Relaxed point defects in Be2SnSiAs4 (I-4)

Each is one defect in a periodic cell, named by the atoms that it adds and removes. Nearby atoms may have rearranged, and its site needn't be the most stable one. Unless it was free, the lattice is the bulk crystal's, which may come from another functional.

Bi in place of one Sn atom (As24Be12BiSi6Sn5, charge -1), relaxed in r2SCAN:
48
Lattice="2.737 -8.211 -5.4868 2.737 8.211 -5.4868 8.211 -2.737 5.4868" pbc="T T T"
Be 5.466 -2.763 -8.284
Si 8.216 -0.034 -8.25
As 7.028 -1.673 -7.052
As 3.88 1.657 -7.061
As 3.997 -3.918 -6.947
Sn 5.461 -5.486 -5.489
Be 8.179 -2.757 -5.506
Bi 5.461 0.005 -5.493
Sn 10.901 -0.026 -5.474
Sn 5.472 5.451 -5.491
As 9.313 -1.509 -4.05
As 3.917 3.947 -4.057
As 3.908 -6.986 -4.047
As 7.006 -3.999 -4.036
As 12.472 -3.992 -4.038
As 3.801 -1.603 -3.938
As 7.141 1.583 -3.916
Be 2.723 -5.477 -2.789
Be 8.205 -5.49 -2.758
Si 10.906 -2.719 -2.772
Si 5.438 -2.764 -2.726
Be 2.723 -0.023 -2.724
Be 8.214 -0.011 -2.728
Si 10.945 2.721 -2.744
Si 5.493 2.753 -2.731
As 9.669 -9.764 -1.454
As 6.725 -6.673 -1.464
As 9.674 -4.293 -1.466
As 6.727 -1.202 -1.457
As 4.214 1.184 -1.455
As 4.202 -4.339 -1.44
As 1.238 -1.198 -1.428
As 9.704 1.162 -1.438
As 6.714 4.331 -1.441
Be 5.486 -5.487 -0.012
Be 10.924 -5.489 -0.042
Sn 8.22 -2.733 0.011
Be 5.485 -0.004 -0.031
Be 10.944 -0.015 -0.019
Sn 8.2 2.741 -0.041
Be 10.914 5.457 -0.012
As 9.747 -6.726 1.413
As 6.656 -4.23 1.446
As 4.307 -1.254 1.414
As 6.659 1.249 1.436
As 9.784 -1.249 1.463
Be 5.466 -2.738 2.723
Si 8.205 0.002 2.738

Bi in place of one Sn atom (As64Be32BiSi16Sn15, charge +1), relaxed in r2SCAN:
128
Lattice="10.948 10.948 0 -10.948 10.948 0 0 10.948 10.9736" pbc="T T T"
Be 0.01 5.475 0.001
Sn -2.733 8.199 0.017
Sn 2.736 8.199 0.001
Be 0.002 10.954 0.002
Sn -8.208 13.678 0
Sn -2.74 13.681 0.003
Sn 2.732 13.671 0.012
Be -0.004 16.43 -0.001
Sn -2.739 19.15 0.002
As -1.194 4.213 1.438
As -6.648 9.677 1.431
As -1.185 9.693 1.446
As 4.285 9.69 1.438
As -6.659 15.168 1.44
As -1.188 15.166 1.442
As 4.286 15.164 1.441
As -1.185 20.641 1.438
As -4.292 6.723 1.463
As 1.181 6.729 1.46
As -9.764 12.203 1.455
As -4.293 12.205 1.458
As 1.177 12.2 1.465
As 6.646 12.209 1.454
As -4.293 17.679 1.461
As 1.19 17.675 1.454
Be 0.025 2.763 2.727
Si -2.732 5.475 2.748
Si 2.741 5.479 2.741
Be -5.46 8.219 2.743
Be 0.005 8.221 2.742
Be 5.476 8.222 2.738
Si 2.735 10.944 2.743
Si 8.19 10.935 2.722
Si -8.184 10.963 2.717
Si -2.737 10.951 2.744
Be -5.466 13.699 2.736
Be 0.001 13.695 2.741
Be 5.469 13.693 2.743
Si -2.741 16.42 2.743
Si 2.734 16.414 2.747
Be -0.012 19.153 2.725
As -1.47 7.026 4.042
As -3.988 9.394 4.032
As 1.479 9.393 4.032
As -6.935 12.495 4.04
As -1.469 12.495 4.04
As 3.999 12.494 4.04
As -9.464 14.876 4.03
As -3.99 14.863 4.032
As 1.481 14.861 4.035
As 6.95 14.868 4.025
As -6.946 17.976 4.039
As -1.469 17.965 4.039
As 4.011 17.963 4.033
As -3.999 20.346 4.036
As 1.548 20.28 3.973
As -1.525 23.506 3.995
Be -2.733 8.219 5.485
Be 2.736 8.218 5.482
Sn -0.001 10.936 5.489
Be -8.193 13.71 5.462
Be -2.73 13.689 5.482
Be 2.739 13.687 5.485
Be 8.194 13.706 5.507
Sn -10.947 16.419 5.486
Sn -5.477 16.408 5.477
Sn -0.003 16.4 5.487
Sn 5.475 16.409 5.499
Be -2.75 19.144 5.465
Be 2.762 19.148 5.503
Sn -5.484 21.888 5.492
Bi -0.002 21.87 5.483
Sn 5.483 21.882 5.49
As -1.557 9.468 6.948
As -3.922 12.427 6.925
As 1.549 12.424 6.927
As -1.556 14.935 6.949
As 3.911 14.941 6.948
As -9.401 17.906 6.928
As -3.933 17.892 6.935
As 1.543 17.897 6.926
As 7.027 17.903 6.928
As -7.036 20.414 6.946
As 3.923 20.416 6.949
As -3.934 23.377 6.932
As -1.557 25.898 6.948
As -7.028 14.943 6.956
As -1.625 20.353 7.009
As 1.601 23.435 6.973
Be -2.734 10.957 8.228
Be 2.741 10.961 8.229
Si 0.003 13.681 8.231
Si 5.466 13.689 8.234
Be -8.209 16.441 8.227
Be -2.736 16.421 8.228
Be 2.74 16.433 8.233
Be 8.211 16.437 8.235
Si -5.483 19.159 8.228
Si 5.477 19.156 8.232
Si 10.943 19.16 8.231
Be -2.753 21.926 8.247
Be 2.754 21.892 8.244
Si 5.477 24.625 8.231
Si 0.008 19.133 8.26
Si -0.018 24.658 8.257
As -1.254 12.127 9.516
As -4.212 15.231 9.528
As 1.266 15.233 9.528
As -6.727 17.602 9.52
As -1.269 17.589 9.532
As 4.219 17.606 9.519
As -9.684 20.71 9.522
As -4.209 20.694 9.534
As 1.263 20.709 9.53
As 6.739 20.708 9.527
As -6.729 23.078 9.521
As -1.257 23.08 9.526
As 4.216 23.082 9.525
As -4.212 26.184 9.526
As 1.275 26.191 9.535
As -1.257 28.554 9.522
Be 0.005 10.954 10.966
Be -5.471 16.426 10.972
Be 5.477 16.431 10.97
Sn -8.212 19.151 10.963
Be -5.467 21.909 10.968
Be 5.474 21.898 10.969
Sn 8.211 24.616 10.966

Bi in place of one Sn atom (As64Be32BiSi16Sn15, atomic moments summing to 0.5 μB), relaxed in r2SCAN:
128
Lattice="10.948 10.948 0 -10.948 10.948 0 0 10.948 10.9736" pbc="T T T"
Be 0.006 5.476 -0.001
Sn -2.737 8.197 0.002
Sn 2.734 8.196 0.002
Sn -8.214 13.672 0.001
Sn 2.734 13.677 0.003
Sn 8.203 13.671 0
Sn -2.742 19.149 0.001
As -1.191 4.222 1.429
As -6.649 9.69 1.427
As -1.189 9.689 1.44
As 4.284 9.686 1.439
As 6.626 12.207 1.44
As -6.662 15.162 1.439
As -1.191 15.165 1.44
As 4.284 15.167 1.44
As -1.195 20.644 1.439
As -4.293 6.729 1.463
As 1.179 6.727 1.462
As -9.765 12.197 1.461
As -4.293 12.204 1.46
As 1.18 12.204 1.462
As -4.295 17.676 1.461
As 1.18 17.669 1.45
Be -0.001 2.757 2.719
Si 2.735 5.469 2.743
Be -5.47 8.223 2.74
Be 0.001 8.22 2.742
Be 5.475 8.221 2.74
Si -8.197 10.939 2.732
Si -2.739 10.945 2.744
Si 2.735 10.944 2.742
Si 8.185 10.96 2.717
Be -5.472 13.695 2.741
Be 0 13.696 2.741
Be 5.47 13.697 2.74
Si -2.741 16.419 2.744
Si 2.735 16.421 2.745
Si 8.21 16.419 2.745
Be -0.004 19.156 2.719
As -1.474 7.022 4.041
As -3.995 9.392 4.034
As 1.48 9.391 4.032
As -6.948 12.495 4.039
As -1.475 12.497 4.039
As 3.998 12.496 4.039
As -9.472 14.86 4.027
As -3.997 14.868 4.032
As 1.48 14.867 4.032
As 6.952 14.865 4.033
As -6.947 17.967 4.036
As -1.473 17.971 4.035
As 4.002 17.972 4.038
As -3.991 20.346 4.026
As 1.553 20.252 3.953
As -1.558 23.522 3.953
Be -2.736 8.216 5.485
Be 2.741 8.216 5.481
Sn -0.004 10.935 5.487
Be -8.198 13.705 5.479
Be -2.737 13.693 5.482
Be 2.74 13.693 5.484
Be 8.199 13.7 5.49
Sn -5.478 16.412 5.491
Sn -0.005 16.41 5.486
Sn 5.472 16.411 5.484
Be -2.746 19.152 5.473
Be 2.751 19.155 5.492
Sn -5.476 21.885 5.485
Bi 0.003 21.89 5.489
Sn 5.468 21.882 5.49
Sn -0.002 27.355 5.486
As -1.559 9.465 6.947
As -3.928 12.427 6.924
As 1.548 12.426 6.924
As -7.034 14.944 6.948
As -1.558 14.938 6.947
As 3.918 14.94 6.948
As -9.401 17.902 6.923
As -3.925 17.899 6.927
As 1.544 17.899 6.927
As 7.021 17.899 6.927
As -7.031 20.415 6.945
As -3.924 23.37 6.928
As -1.638 20.331 7.025
As 3.912 20.416 6.955
As 1.64 23.452 7.016
As -1.552 25.884 6.951
Be -2.737 10.958 8.226
Be 2.739 10.959 8.227
Si -0.001 13.681 8.229
Si 5.474 13.682 8.228
Be -8.21 16.439 8.229
Be -2.736 16.428 8.229
Be 2.738 16.431 8.227
Be 8.212 16.431 8.228
Si -0.008 19.137 8.248
Si -5.476 19.158 8.229
Si 5.472 19.155 8.23
Si 10.947 19.157 8.23
Be -2.743 21.909 8.247
Si 5.472 24.632 8.229
Be 2.753 21.906 8.255
Si 0.012 24.65 8.25
As -1.26 12.13 9.517
As -4.212 15.233 9.526
As 1.265 15.232 9.525
As -6.729 17.605 9.519
As -1.258 17.585 9.533
As 4.216 17.601 9.518
As -9.685 20.709 9.525
As -4.217 20.707 9.534
As 1.26 20.701 9.528
As 6.735 20.706 9.522
As -6.731 23.078 9.517
As -1.249 23.082 9.52
As 4.225 23.081 9.529
As -4.211 26.181 9.525
As 1.267 26.202 9.542
As -1.26 28.553 9.519
Be 0 10.955 10.969
Be -5.471 16.43 10.971
Be 5.476 16.428 10.97
Be -5.47 21.908 10.968
Be 0.004 21.902 10.972
Be 5.47 21.897 10.965
Sn -2.738 24.622 10.972
Be -0.004 27.379 10.972
Sn 2.736 30.097 10.972
